Relaxed point defects in CaY2O4 (Pnma)

Each is one defect in a periodic cell, named by the atoms that it adds and removes. Nearby atoms may have rearranged, and its site needn't be the most stable one. Unless it was free, the lattice is the bulk crystal's, which may come from another functional.

Ca in place of one O atom (Ca13O47Y24, charge +1, atomic moments summing to 0.6 μB), loosely relaxed in r2SCAN:
84
Lattice="9.7755 0 0 0 10.1101 0 0 0 11.7188" pbc="T T T"
O 6.322 0.84 0.04
O 6.247 4.188 0.167
O 6.241 7.605 0.18
Y 4.201 0.842 0.815
O 9.083 0.845 1.043
O 9.107 4.229 0.98
O 9.102 7.569 0.977
Y 0.867 2.531 1.304
Y 0.9 5.9 1.286
Y 0.866 9.264 1.308
Y 4.218 4.19 1.355
Y 4.218 7.599 1.369
Ca 7.265 2.525 1.743
Ca 7.356 5.9 1.723
Ca 7.266 9.273 1.752
O 2.292 0.847 2.154
O 2.178 4.21 2.26
O 2.175 7.58 2.251
O 4.992 2.415 2.37
O 4.984 9.373 2.412
O 4.921 5.887 2.491
O 0.083 2.56 3.394
O 0.095 5.909 3.369
O 0.076 9.237 3.392
Ca 4.143 0.858 3.518
O 7.072 4.237 3.586
O 7.057 7.561 3.602
O 7.009 0.852 3.673
Ca 2.49 5.892 4.097
Ca 2.259 8.964 4.247
Ca 2.243 2.811 4.251
Y 9.09 0.843 4.455
Y 9.066 4.264 4.498
Y 5.738 5.896 4.548
Y 9.053 7.546 4.512
Y 6.088 2.641 4.895
O 4.248 4.156 4.908
O 4.189 7.493 4.884
Y 6.032 9.185 4.867
O 1.272 0.861 5.659
O 1.313 4.247 5.681
O 1.304 7.561 5.695
O 8.295 2.551 5.966
O 8.407 5.899 6.027
O 8.285 9.257 5.968
O 5.615 5.893 6.832
O 5.654 9.207 7.045
O 5.648 2.592 7.063
Y 4.053 0.831 7.202
Y 0.651 2.531 7.202
Y 4.023 4.231 7.179
Y 0.676 5.904 7.217
Y 3.997 7.593 7.154
Y 0.657 9.272 7.202
Ca 7.376 0.835 7.61
Ca 7.35 4.281 7.648
Ca 7.333 7.525 7.648
O 2.691 2.527 8.022
O 2.714 5.906 8.03
O 2.673 9.261 8.084
O 9.677 4.211 8.327
O 9.668 7.593 8.322
O 9.739 0.845 8.378
O 4.785 7.516 9.239
O 4.675 0.836 9.344
O 4.766 4.28 9.262
O 7.643 2.536 9.492
O 7.611 5.898 9.54
O 7.641 9.26 9.497
Ca 2.267 0.843 9.837
Ca 2.467 4.238 10.006
Ca 2.473 7.571 10.003
Y 5.602 2.578 10.243
Y 5.601 9.21 10.253
Y 8.93 4.214 10.436
Y 5.577 5.901 10.446
Y 8.934 7.582 10.432
Y 8.836 0.844 10.494
O 0.723 5.899 10.726
O 0.674 2.51 10.764
O 0.672 9.288 10.769
O 3.501 2.615 11.465
O 3.51 9.168 11.479
O 3.517 5.897 11.59

Ca in place of one O atom (Ca13O47Y24, charge -1, atomic moments summing to 0.5 μB), loosely relaxed in r2SCAN:
84
Lattice="9.7755 0 0 0 10.1101 0 0 0 11.7188" pbc="T T T"
O 6.224 0.845 0.266
O 6.22 4.172 0.286
O 6.215 7.615 0.289
O 9.142 0.844 0.879
O 9.119 4.178 0.852
O 9.119 7.614 0.853
Y 0.928 2.527 1.201
Y 0.934 9.261 1.219
Y 4.218 0.836 1.265
Y 0.844 5.896 1.259
Y 4.251 4.188 1.443
Y 4.249 7.589 1.444
Ca 7.496 2.514 1.754
Ca 7.388 5.894 1.789
Ca 7.49 9.274 1.76
O 2.112 0.846 2.07
O 2.137 4.292 2.18
O 2.142 7.483 2.176
O 4.871 5.884 2.586
O 4.469 2.415 2.84
O 4.475 9.364 2.834
O 9.531 5.899 3.183
O 0.012 2.601 3.262
O 0.016 9.205 3.271
O 7.104 0.85 3.46
O 7.017 4.163 3.467
O 7.011 7.612 3.478
Ca 3.332 0.824 4.129
Ca 2.261 3.078 4.082
Ca 2.642 5.875 4.138
Ca 2.324 8.674 4.108
Y 9.109 0.845 4.406
Y 8.976 4.24 4.471
Y 8.978 7.568 4.473
Y 5.823 5.901 4.644
Y 5.847 2.572 4.725
Y 5.822 9.239 4.736
O 4.187 4.352 4.949
O 4.173 7.334 4.931
O 1.383 0.915 5.529
O 1.243 4.308 5.598
O 1.244 7.466 5.595
O 8.376 2.517 5.923
O 8.417 9.297 5.921
O 8.309 5.899 5.951
O 5.659 5.892 6.933
O 5.701 2.62 6.963
O 5.75 9.19 7.001
Y 0.745 2.534 7.116
Y 0.809 9.28 7.087
Y 4.102 0.834 7.221
Y 4.072 4.215 7.199
Y 0.692 5.905 7.169
Y 4.059 7.653 7.161
Ca 7.395 0.831 7.487
Ca 7.339 4.233 7.595
Ca 7.348 7.572 7.598
O 2.72 5.911 8.02
O 2.711 2.556 8.137
O 9.722 0.836 8.21
O 9.653 4.192 8.224
O 9.684 7.634 8.22
O 2.71 9.268 8.234
O 4.837 0.845 9.336
O 4.826 4.231 9.33
O 4.829 7.563 9.322
O 7.665 2.526 9.57
O 7.656 5.902 9.581
O 7.669 9.268 9.589
Ca 2.499 0.843 9.95
Ca 2.543 4.215 10.027
Ca 2.549 7.595 10.012
Y 9 0.84 10.333
Y 8.993 4.21 10.349
Y 9.009 7.592 10.344
Y 5.634 2.54 10.421
Y 5.629 9.25 10.415
Y 5.606 5.902 10.474
O 0.79 2.528 10.66
O 0.789 5.894 10.668
O 0.788 9.276 10.682
O 3.562 2.547 11.608
O 3.599 5.887 11.623
O 3.567 9.24 11.616

Ca in place of one O atom (Ca13O47Y24, charge -3, atomic moments summing to 0.6 μB), loosely relaxed in r2SCAN:
84
Lattice="9.7755 0 0 0 10.1101 0 0 0 11.7188" pbc="T T T"
O 6.212 7.616 0.249
O 6.213 0.84 0.281
O 6.218 4.168 0.293
O 9.133 7.615 0.826
O 9.16 0.846 0.873
O 9.138 4.172 0.855
Y 0.958 2.528 1.223
Y 0.935 9.256 1.22
Y 4.222 0.834 1.313
Y 0.835 5.901 1.271
Y 4.264 4.192 1.465
Y 4.284 7.601 1.468
Ca 7.503 9.28 1.738
Ca 7.511 2.52 1.778
Ca 7.382 5.898 1.775
O 2.105 0.83 2.098
O 2.142 4.309 2.19
O 2.148 7.487 2.159
O 4.882 5.889 2.591
O 4.458 2.421 2.864
O 4.453 9.361 2.854
O 9.772 2.585 3.243
O 9.485 5.92 3.173
O 7.005 7.637 3.302
O 9.745 9.187 3.257
O 7.102 0.841 3.423
O 7.035 4.176 3.455
Ca 2.363 3.092 4.122
Ca 2.275 8.677 4.104
Ca 3.319 0.813 4.215
Ca 2.646 5.89 4.16
Y 9.089 0.841 4.41
Y 8.996 4.228 4.46
Y 8.867 7.577 4.505
Y 5.847 5.936 4.684
Y 5.838 2.566 4.774
Y 5.841 9.182 4.766
O 4.156 7.344 4.939
O 4.194 4.445 4.951
O 1.337 0.857 5.516
O 1.256 4.316 5.594
O 1.195 7.456 5.584
O 8.417 2.519 5.926
O 8.366 5.824 5.981
O 8.466 9.348 5.96
O 5.669 5.86 7.001
Y 0.836 2.517 7.089
O 5.776 2.624 7.06
O 5.742 9.216 7.136
Y 0.836 9.274 7.08
Y 4.15 0.84 7.243
Y 4.082 4.15 7.179
Y 0.697 5.894 7.16
Y 4.091 7.649 7.177
Ca 7.424 0.842 7.464
Ca 7.35 7.57 7.498
Ca 7.381 4.226 7.593
O 2.726 5.899 8.004
O 9.774 0.845 8.23
O 9.713 4.161 8.244
O 9.696 7.623 8.225
O 2.705 2.544 8.256
O 2.707 9.247 8.268
O 4.804 0.859 9.404
O 4.803 4.218 9.365
O 4.791 7.55 9.362
O 7.684 2.525 9.625
O 7.675 5.874 9.614
O 7.685 9.285 9.638
Ca 2.503 0.84 9.95
Ca 2.552 4.198 10.022
Ca 2.544 7.593 10.02
Y 9.024 0.843 10.331
Y 8.997 7.589 10.327
Y 5.635 2.54 10.438
Y 9.022 4.201 10.356
Y 5.62 9.25 10.399
Y 5.603 5.893 10.464
O 0.808 2.524 10.695
O 0.801 5.894 10.676
O 0.799 9.269 10.691
O 3.615 5.884 11.649
O 3.567 9.243 11.642
O 3.553 2.548 11.659

Y in place of one O atom (Ca12O47Y25, charge +1, atomic moments summing to 1.3 μB), loosely relaxed in r2SCAN:
84
Lattice="9.7755 0 0 0 10.1101 0 0 0 11.7188" pbc="T T T"
O 6.244 0.843 0.286
O 6.22 4.175 0.32
O 6.22 7.62 0.32
O 9.119 4.165 0.848
O 9.12 7.63 0.847
O 9.155 0.842 0.88
Y 4.217 0.843 1.222
Y 0.94 2.531 1.189
Y 0.94 9.264 1.187
Y 0.826 5.897 1.267
Y 4.253 4.2 1.453
Y 4.253 7.595 1.454
Ca 7.525 2.521 1.739
Ca 7.526 9.271 1.738
Ca 7.41 5.895 1.786
O 2.123 0.842 2.071
O 2.134 4.314 2.154
O 2.134 7.481 2.155
O 4.771 5.897 2.669
O 4.392 2.388 2.886
O 4.394 9.408 2.885
O 9.472 5.897 3.172
O 0.017 2.605 3.268
O 0.017 9.189 3.268
O 7.088 0.842 3.504
O 6.978 4.166 3.496
O 6.977 7.628 3.498
Ca 2.218 3.186 4.046
Ca 2.212 8.613 4.044
Y 3.275 0.84 4.133
Ca 2.746 5.9 4.13
Y 9.119 0.842 4.391
Y 8.964 4.239 4.481
Y 8.964 7.554 4.482
Y 5.831 2.564 4.708
Y 5.843 5.898 4.667
Y 5.832 9.233 4.707
O 4.214 4.357 4.99
O 4.215 7.44 4.99
O 1.456 0.84 5.513
O 1.23 4.32 5.609
O 1.232 7.473 5.609
O 8.409 2.488 5.926
O 8.268 5.897 5.94
O 8.407 9.306 5.925
O 5.7 2.578 6.951
O 5.656 5.898 6.955
O 5.698 9.218 6.951
Y 0.753 2.536 7.118
Y 0.753 9.259 7.119
Y 4.082 4.208 7.231
Y 0.704 5.897 7.177
Y 4.082 7.586 7.23
Y 4.147 0.842 7.301
Ca 7.437 0.844 7.495
Ca 7.345 4.227 7.625
Ca 7.344 7.573 7.626
O 2.734 5.897 8.038
O 2.74 2.53 8.107
O 2.74 9.265 8.106
O 9.729 0.842 8.21
O 9.659 4.179 8.214
O 9.659 7.614 8.214
O 4.848 4.226 9.34
O 4.849 7.57 9.34
O 4.831 0.842 9.378
O 7.672 2.525 9.573
O 7.666 5.897 9.585
O 7.672 9.269 9.573
Ca 2.482 0.844 9.951
Ca 2.562 4.22 10.058
Ca 2.563 7.577 10.058
Y 9.003 0.842 10.336
Y 9.017 4.208 10.343
Y 9.016 7.586 10.343
Y 5.655 2.548 10.444
Y 5.655 9.248 10.446
Y 5.628 5.898 10.495
O 0.808 2.521 10.653
O 0.806 5.897 10.674
O 0.809 9.273 10.651
O 3.566 2.56 11.626
O 3.633 5.898 11.645
O 3.566 9.236 11.626

Y in place of one O atom (Ca12O47Y25, charge +3), relaxed in r2SCAN:
84
Lattice="9.7755 0 0 0 10.1101 0 0 0 11.7188" pbc="T T T"
O 6.257 4.185 0.15
O 6.256 7.609 0.151
Y 4.187 0.843 0.55
O 9.1 4.22 1.003
O 9.1 7.575 1.002
O 9.08 0.842 1.109
Y 0.878 2.545 1.323
Y 4.187 4.211 1.331
Y 0.898 5.897 1.287
Y 4.187 7.584 1.332
Y 0.877 9.249 1.323
Ca 7.299 2.577 1.672
Ca 7.362 5.898 1.726
Ca 7.299 9.218 1.672
O 2.414 0.842 2.202
O 5.064 2.428 2.257
O 2.178 4.207 2.287
O 2.178 7.588 2.287
O 5.064 9.367 2.26
O 4.873 5.897 2.514
Y 4.353 0.843 3.311
O 0.08 2.541 3.407
O 0.093 5.898 3.364
O 0.08 9.254 3.407
O 7.054 4.241 3.641
O 7.054 7.553 3.64
O 6.825 0.843 3.878
Ca 2.448 5.899 4.078
Ca 2.239 2.765 4.29
Ca 2.237 9.034 4.291
Y 9.063 0.842 4.45
Y 9.083 4.264 4.505
Y 5.712 5.897 4.529
Y 9.082 7.531 4.506
O 4.262 4.101 4.926
O 4.261 7.691 4.926
Y 6.117 2.693 4.972
Y 6.116 9.102 4.971
O 1.222 0.841 5.65
O 1.319 4.236 5.692
O 1.319 7.559 5.692
O 8.279 2.553 5.981
O 8.431 5.898 6.042
O 8.278 9.244 5.981
O 5.599 5.897 6.8
O 5.64 2.506 7.127
O 5.638 9.289 7.125
Y 0.644 2.532 7.208
Y 4.001 4.233 7.188
Y 0.679 5.898 7.222
Y 4 7.562 7.187
Y 0.644 9.263 7.209
Y 4.057 0.842 7.352
Ca 7.448 0.842 7.657
Ca 7.373 4.3 7.666
Ca 7.371 7.495 7.668
O 2.683 2.525 8.024
O 2.719 5.898 8.03
O 2.683 9.269 8.024
O 9.693 4.208 8.344
O 9.692 7.586 8.343
O 9.773 0.842 8.418
O 4.77 4.296 9.243
O 4.773 7.499 9.241
O 4.546 0.842 9.545
O 7.654 2.535 9.473
O 7.61 5.897 9.524
O 7.654 9.26 9.473
Ca 2.115 0.844 9.813
Ca 2.455 4.245 10.005
Ca 2.456 7.553 10.005
Y 5.627 2.618 10.205
Y 5.627 9.177 10.206
Y 8.937 4.212 10.442
Y 5.587 5.897 10.447
Y 8.937 7.582 10.442
Y 8.79 0.842 10.554
O 0.716 5.897 10.742
O 0.633 2.493 10.8
O 0.634 9.301 10.8
O 3.442 2.686 11.478
O 3.445 9.108 11.478
O 3.515 5.898 11.594
O 6.383 0.842 11.71

Y in place of one O atom (Ca12O47Y25, charge +5), loosely relaxed in r2SCAN:
84
Lattice="9.7755 0 0 0 10.1101 0 0 0 11.7188" pbc="T T T"
O 6.369 0.881 0.065
O 6.166 4.208 0.154
O 8.99 4.172 1.072
Y 4.297 7.527 1.075
O 8.942 7.621 1.123
Y 4.278 0.893 1.188
O 8.97 0.812 1.312
Y 0.816 5.866 1.331
Y 0.707 9.236 1.286
Y 4.188 4.229 1.386
Y 0.888 2.529 1.466
Ca 7.228 2.594 1.653
Ca 7.301 5.801 1.664
Ca 7.198 9.219 1.719
O 2.193 0.713 1.836
O 2.175 7.568 1.837
O 2.149 4.258 2.241
O 5.065 5.982 2.399
O 4.922 9.241 2.359
O 4.885 2.486 2.551
Ca 2.884 9.09 3.29
O 0.099 5.973 3.41
O 7.088 4.257 3.622
O 6.913 0.865 3.722
O 0.39 2.462 3.693
O 0.535 9.329 3.739
O 7.095 7.808 3.862
Ca 2.411 5.875 4.182
Y 8.956 0.891 4.338
Ca 2.617 2.657 4.27
Y 5.875 2.702 4.546
Y 9.144 4.264 4.536
Y 5.766 5.999 4.519
Y 5.621 9.317 4.548
Y 9.159 7.535 4.56
O 4.211 4.283 4.801
O 3.639 0.447 4.948
O 4.124 7.605 4.866
O 1.343 4.373 5.724
O 1.392 7.432 5.727
Y 1.77 9.516 5.726
O 8.345 2.634 5.981
O 8.423 5.924 6.03
O 9.561 0.029 6.334
O 5.921 9.403 6.748
O 5.592 2.546 6.776
O 5.525 5.842 6.779
O 2.645 2.24 6.891
Y 3.846 4.181 7.028
Y 4.254 0.835 7.222
Y 0.545 2.566 7.18
Y 3.985 7.483 7.167
Y 0.671 5.92 7.281
Ca 7.151 4.23 7.546
Ca 7.487 1.002 7.58
Ca 7.181 7.432 7.658
O 2.556 9.278 7.789
O 2.729 5.994 8.157
O 9.377 7.406 8.43
Y 0.362 9.339 8.406
O 0.412 4.158 8.573
O 0.03 1.245 8.782
O 5.095 7.618 9.018
O 4.615 4.122 9.119
O 4.588 0.902 9.324
O 7.776 9.4 9.445
O 7.563 2.599 9.471
O 7.555 5.726 9.486
Ca 2.373 4.309 10.069
Y 5.502 5.823 10.224
Ca 2.386 7.488 10.177
Y 5.621 9.311 10.239
Ca 2.391 0.921 10.315
Y 5.528 2.593 10.341
Y 8.958 4.18 10.429
Y 8.632 7.465 10.577
Y 8.696 0.985 10.692
O 0.625 9.234 10.702
O 0.6 5.972 10.835
O 0.654 2.507 11.022
O 3.555 5.873 11.434
O 3.658 9.219 11.367
O 3.556 2.589 11.558
O 6.347 7.573 11.677

Y in place of one O atom (Ca12O47Y25, charge -1), loosely relaxed in r2SCAN:
84
Lattice="9.7755 0 0 0 10.1101 0 0 0 11.7188" pbc="T T T"
O 6.228 0.843 0.287
O 6.232 4.173 0.279
O 6.232 7.622 0.278
O 9.136 0.841 0.891
O 9.1 4.188 0.877
O 9.101 7.608 0.875
Y 0.931 2.531 1.217
Y 0.929 9.263 1.214
Y 4.215 0.842 1.279
Y 0.825 5.897 1.262
Y 4.255 4.2 1.421
Y 4.255 7.595 1.422
Ca 7.512 2.518 1.764
Ca 7.344 5.895 1.77
Ca 7.512 9.274 1.763
O 2.111 0.84 2.052
O 2.146 4.311 2.098
O 2.146 7.483 2.098
O 4.969 5.897 2.513
O 4.393 2.411 2.865
O 4.394 9.385 2.864
O 0.016 2.601 3.277
O 9.672 5.898 3.278
O 0.017 9.192 3.278
O 7.087 0.842 3.48
O 7.019 4.165 3.496
O 7.019 7.628 3.497
Ca 2.313 3.217 4.036
Ca 2.304 8.585 4.031
Ca 2.542 5.902 4.224
Y 3.195 0.841 4.276
Y 9.105 0.841 4.413
Y 8.977 4.229 4.503
Y 8.976 7.564 4.504
Y 5.806 5.899 4.628
Y 5.762 2.556 4.706
Y 5.764 9.24 4.703
O 4.168 4.449 4.911
O 4.168 7.35 4.911
O 1.371 0.84 5.57
O 1.253 4.327 5.641
O 1.257 7.465 5.64
O 8.443 2.493 5.946
O 8.441 9.302 5.945
O 8.311 5.897 5.977
O 5.649 5.898 6.924
O 5.739 2.607 6.962
O 5.735 9.189 6.959
Y 0.8 2.53 7.117
Y 0.798 9.264 7.118
Y 4.052 4.17 7.164
Y 0.68 5.897 7.215
Y 4.052 7.623 7.163
Y 4.136 0.843 7.252
Ca 7.432 0.844 7.488
Ca 7.332 4.226 7.608
Ca 7.332 7.574 7.609
O 2.726 5.897 8.029
O 9.746 0.842 8.233
O 2.725 2.542 8.225
O 9.668 4.164 8.245
O 9.666 7.629 8.244
O 2.725 9.254 8.222
O 4.86 0.843 9.344
O 4.85 4.223 9.304
O 4.851 7.574 9.303
O 7.673 2.52 9.586
O 7.662 5.896 9.571
O 7.672 9.274 9.585
Ca 2.507 0.844 9.957
Ca 2.553 4.204 10.023
Ca 2.556 7.593 10.022
Y 9.006 0.842 10.34
Y 5.639 2.543 10.428
Y 8.995 4.204 10.36
Y 5.608 5.898 10.448
Y 8.995 7.59 10.359
Y 5.639 9.254 10.428
O 0.787 2.528 10.692
O 0.783 5.897 10.669
O 0.788 9.265 10.689
O 3.584 2.547 11.607
O 3.625 5.898 11.6
O 3.585 9.248 11.606

Y in place of one O atom (Ca12O47Y25, charge -3), loosely relaxed in r2SCAN:
84
Lattice="9.7755 0 0 0 10.1101 0 0 0 11.7188" pbc="T T T"
O 6.213 7.609 0.236
O 6.219 0.838 0.3
O 6.225 4.163 0.321
O 9.12 7.618 0.816
O 9.158 0.856 0.87
O 9.127 4.16 0.856
Y 0.963 2.526 1.214
Y 0.924 9.258 1.201
Y 4.209 0.824 1.293
Y 0.807 5.902 1.276
Y 4.255 4.195 1.451
Y 4.296 7.602 1.469
Ca 7.518 9.288 1.726
Ca 7.527 2.522 1.777
Ca 7.379 5.9 1.786
O 2.103 0.827 2.083
O 2.141 7.478 2.095
O 2.136 4.321 2.154
O 4.848 5.879 2.603
O 4.407 2.392 2.888
O 4.379 9.38 2.873
O 9.462 5.927 3.18
O 6.965 7.652 3.239
O 9.725 9.184 3.248
O 0.02 2.596 3.251
O 7.103 0.86 3.429
O 7.016 4.16 3.489
Ca 2.201 8.575 4.035
Ca 2.337 3.151 4.064
Ca 2.685 5.868 4.174
Y 3.275 0.796 4.309
Y 9.095 0.842 4.399
Y 8.995 4.239 4.472
Y 8.799 7.583 4.535
Y 5.79 2.562 4.743
Y 5.865 5.969 4.688
Y 5.815 9.161 4.741
O 4.133 7.332 4.938
O 4.216 4.419 4.964
O 1.388 0.851 5.523
O 1.278 4.319 5.604
O 1.17 7.456 5.596
O 8.447 2.512 5.932
O 8.37 5.793 6.001
O 8.499 9.395 5.974
O 5.772 2.627 7.019
O 5.666 5.819 7.03
Y 0.837 2.528 7.095
Y 0.831 9.26 7.086
Y 4.083 4.177 7.189
Y 0.698 5.898 7.16
Y 4.134 7.641 7.176
O 5.74 9.278 7.19
Y 4.199 0.851 7.274
Ca 7.465 0.851 7.449
Ca 7.341 7.581 7.457
Ca 7.382 4.235 7.597
O 2.737 5.907 8.01
O 0.025 0.848 8.238
O 2.724 2.545 8.242
O 9.693 7.626 8.227
O 2.737 9.256 8.24
O 9.726 4.158 8.251
O 4.793 0.877 9.431
O 4.807 4.199 9.374
O 4.796 7.545 9.359
O 7.684 2.525 9.611
O 7.677 5.852 9.615
O 7.689 9.303 9.652
Ca 2.496 0.84 9.947
Ca 2.557 4.199 10.032
Ca 2.548 7.589 10.017
Y 9.03 0.844 10.332
Y 8.984 7.586 10.314
Y 9.03 4.202 10.354
Y 5.624 9.248 10.394
Y 5.65 2.541 10.469
Y 5.609 5.888 10.462
O 0.816 2.528 10.69
O 0.805 5.892 10.682
O 0.802 9.268 10.679
O 3.639 5.877 11.637
O 3.578 9.236 11.624
O 3.553 2.552 11.66

Y in place of one O atom (Ca12O47Y25, charge +2, atomic moments summing to 0.7 μB), relaxed in r2SCAN:
84
Lattice="9.7755 0 0 0 10.1101 0 0 0 11.7188" pbc="T T T"
O 6.263 4.198 0.122
O 6.251 7.608 0.154
Y 4.172 0.849 0.594
O 9.116 4.219 0.976
O 9.112 7.582 1.005
O 9.102 0.841 1.096
Y 0.886 2.549 1.314
Y 4.193 4.225 1.327
Y 0.893 5.893 1.295
Y 0.897 9.253 1.324
Y 4.194 7.582 1.355
Ca 7.313 2.601 1.691
Ca 7.345 5.89 1.726
Ca 7.299 9.232 1.695
O 2.445 0.859 2.238
O 5.071 2.441 2.188
O 2.184 4.206 2.279
O 2.178 7.579 2.292
O 5.055 9.367 2.266
O 4.886 5.894 2.533
Y 4.467 0.888 3.363
O 0.06 2.543 3.394
O 0.098 5.874 3.374
O 0.091 9.263 3.4
O 7.078 4.231 3.489
O 7.073 7.544 3.634
O 6.851 0.803 3.83
Ca 2.47 5.891 4.088
Ca 2.211 2.736 4.273
Ca 2.265 9.062 4.277
Y 9.042 0.845 4.456
Y 9.032 4.252 4.514
Y 9.104 7.534 4.488
Y 5.77 5.86 4.569
O 4.243 4.116 4.936
O 4.281 7.643 4.93
Y 6.08 2.76 5.005
Y 6.115 9.072 4.979
O 1.212 0.839 5.657
O 1.301 4.227 5.686
O 1.337 7.564 5.69
O 8.327 2.486 6.004
O 8.429 5.925 6.027
O 8.28 9.229 5.98
O 5.587 5.956 6.858
O 5.639 9.279 7.132
Y 0.635 2.525 7.201
O 5.624 2.483 7.164
Y 4.003 4.238 7.203
Y 0.676 5.896 7.208
Y 3.99 7.568 7.185
Y 0.642 9.263 7.201
Y 4.048 0.838 7.341
Ca 7.44 0.843 7.647
Ca 7.359 4.287 7.607
Ca 7.367 7.493 7.67
O 2.679 2.53 8.022
O 2.708 5.892 8.03
O 2.668 9.273 8.039
O 9.684 4.213 8.333
O 9.698 7.583 8.344
O 9.773 0.835 8.423
O 4.746 4.293 9.259
O 4.734 7.517 9.265
O 4.534 0.836 9.544
O 7.647 2.524 9.474
O 7.606 5.914 9.524
O 7.647 9.255 9.477
Ca 2.12 0.846 9.81
Ca 2.441 4.245 10.007
Ca 2.45 7.564 10.012
Y 5.618 2.608 10.203
Y 5.62 9.186 10.224
Y 8.917 4.215 10.425
Y 5.579 5.905 10.433
Y 8.937 7.585 10.444
Y 8.788 0.84 10.552
O 0.712 5.899 10.74
O 0.629 2.496 10.787
O 0.637 9.3 10.798
O 3.422 2.681 11.478
O 3.423 9.113 11.507
O 3.512 5.905 11.597
O 6.378 0.832 11.702

Y in place of one O atom (Ca12O47Y25, charge +4, atomic moments summing to 0.6 μB), loosely relaxed in r2SCAN:
84
Lattice="9.7755 0 0 0 10.1101 0 0 0 11.7188" pbc="T T T"
O 6.373 7.59 0.025
O 6.382 0.871 0.067
O 6.198 4.207 0.173
O 8.996 4.194 1.048
Y 4.253 0.889 1.115
Y 4.29 7.541 1.087
O 8.994 0.809 1.178
O 8.983 7.65 1.154
Y 0.744 9.276 1.247
Y 4.187 4.234 1.329
Y 0.846 2.538 1.363
Y 0.818 5.885 1.377
Ca 7.274 2.57 1.673
Ca 7.301 5.815 1.693
Ca 7.224 9.251 1.73
O 2.202 0.787 1.895
O 2.191 7.593 1.851
O 2.154 4.23 2.203
O 5.044 5.969 2.385
O 4.92 9.28 2.362
O 4.881 2.479 2.491
Ca 2.893 9.138 3.3
O 0.198 2.525 3.504
O 0.118 5.965 3.469
O 6.941 0.863 3.748
O 7.07 4.266 3.655
O 0.55 9.36 3.717
O 7.064 7.783 3.854
Ca 2.503 2.65 4.054
Ca 2.417 5.877 4.192
Y 8.974 0.917 4.472
Y 5.806 2.695 4.496
Y 5.744 6 4.508
Y 9.122 4.253 4.566
Y 9.13 7.599 4.621
Y 5.631 9.324 4.569
O 4.18 4.264 4.797
O 4.117 7.636 4.83
O 3.576 0.549 5.007
O 1.431 4.23 5.741
O 1.432 7.388 5.721
Y 1.72 9.509 5.696
O 8.436 2.558 6.034
O 8.453 5.924 6.072
O 9.09 9.451 6.234
O 5.56 2.537 6.708
O 5.544 5.918 6.744
O 5.722 9.36 6.778
Y 3.926 4.245 7.07
Y 4.031 7.563 7.156
Y 4.162 0.924 7.26
Y 0.684 2.614 7.256
Y 0.706 5.906 7.253
Ca 7.438 0.958 7.55
Ca 7.183 4.231 7.628
Ca 7.264 7.463 7.651
O 2.509 9.37 7.774
O 2.748 2.522 8.059
O 2.768 5.974 8.152
Y 0.28 9.265 8.303
O 0.244 4.227 8.541
O 9.615 1.16 8.566
O 9.522 7.296 8.555
O 4.943 4.199 9.034
O 5.056 7.609 9.055
O 4.776 0.861 9.286
O 7.771 9.307 9.407
O 7.584 2.61 9.493
O 7.575 5.793 9.521
Ca 2.384 4.202 9.94
Ca 2.436 0.974 10.084
Ca 2.364 7.436 10.146
Y 5.571 2.601 10.329
Y 5.54 5.854 10.267
Y 5.656 9.282 10.253
Y 8.934 4.215 10.444
Y 8.713 0.969 10.608
Y 8.678 7.476 10.617
O 0.615 9.265 10.65
O 0.648 2.491 10.891
O 0.623 5.957 10.894
O 3.574 5.865 11.429
O 3.649 9.24 11.363
O 3.56 2.596 11.469

Y in place of one O atom (Ca12O47Y25, charge -2, atomic moments summing to 0.6 μB), loosely relaxed in r2SCAN:
84
Lattice="9.7755 0 0 0 10.1101 0 0 0 11.7188" pbc="T T T"
O 6.223 0.839 0.302
O 6.226 4.167 0.315
O 6.22 7.609 0.26
O 9.118 7.62 0.83
O 9.156 0.849 0.879
O 9.123 4.163 0.859
Y 0.959 2.526 1.212
Y 0.932 9.261 1.204
Y 4.214 0.831 1.299
Y 0.813 5.9 1.27
Y 4.256 4.198 1.443
Y 4.284 7.601 1.458
Ca 7.515 9.28 1.738
Ca 7.526 2.519 1.77
Ca 7.384 5.897 1.785
O 2.109 0.83 2.085
O 2.139 4.323 2.143
O 2.144 7.478 2.103
O 4.84 5.886 2.613
O 4.398 2.401 2.887
O 4.387 9.38 2.889
O 9.483 5.924 3.187
O 0.02 2.598 3.256
O 6.988 7.639 3.308
O 9.753 9.177 3.261
O 7.096 0.852 3.456
O 7.011 4.161 3.497
Ca 2.233 8.578 4.038
Ca 2.326 3.175 4.055
Ca 2.7 5.879 4.159
Y 3.239 0.813 4.301
Y 9.104 0.843 4.397
Y 8.996 4.236 4.475
Y 8.865 7.575 4.515
Y 5.781 2.555 4.73
Y 5.863 5.939 4.683
Y 5.811 9.172 4.737
O 4.225 4.427 4.96
O 4.171 7.344 4.955
O 1.375 0.847 5.54
O 1.27 4.324 5.608
O 1.194 7.46 5.604
O 8.444 2.505 5.93
O 8.35 5.822 5.985
O 8.476 9.367 5.958
O 5.765 2.612 7.002
O 5.663 5.853 6.996
Y 0.823 2.528 7.102
O 5.73 9.242 7.091
Y 0.818 9.264 7.099
Y 4.078 4.169 7.188
Y 0.696 5.896 7.169
Y 4.082 7.635 7.191
Y 4.177 0.848 7.265
Ca 7.459 0.848 7.465
Ca 7.334 7.575 7.51
Ca 7.372 4.227 7.604
O 2.735 5.904 8.016
O 0 0.847 8.232
O 2.724 2.543 8.237
O 9.706 4.162 8.243
O 9.673 7.624 8.22
O 2.729 9.251 8.242
O 4.816 7.558 9.347
O 4.819 0.861 9.4
O 4.825 4.207 9.354
O 7.682 2.524 9.606
O 7.675 5.87 9.598
O 7.683 9.291 9.622
Ca 2.504 0.841 9.954
Ca 2.559 4.201 10.033
Ca 2.554 7.59 10.04
Y 9.024 0.842 10.336
Y 8.995 7.588 10.326
Y 9.024 4.203 10.354
Y 5.634 9.251 10.418
Y 5.649 2.539 10.46
Y 5.614 5.891 10.463
O 0.809 2.526 10.688
O 0.803 5.895 10.678
O 0.801 9.268 10.68
O 3.562 2.547 11.649
O 3.642 5.886 11.632
O 3.582 9.241 11.63
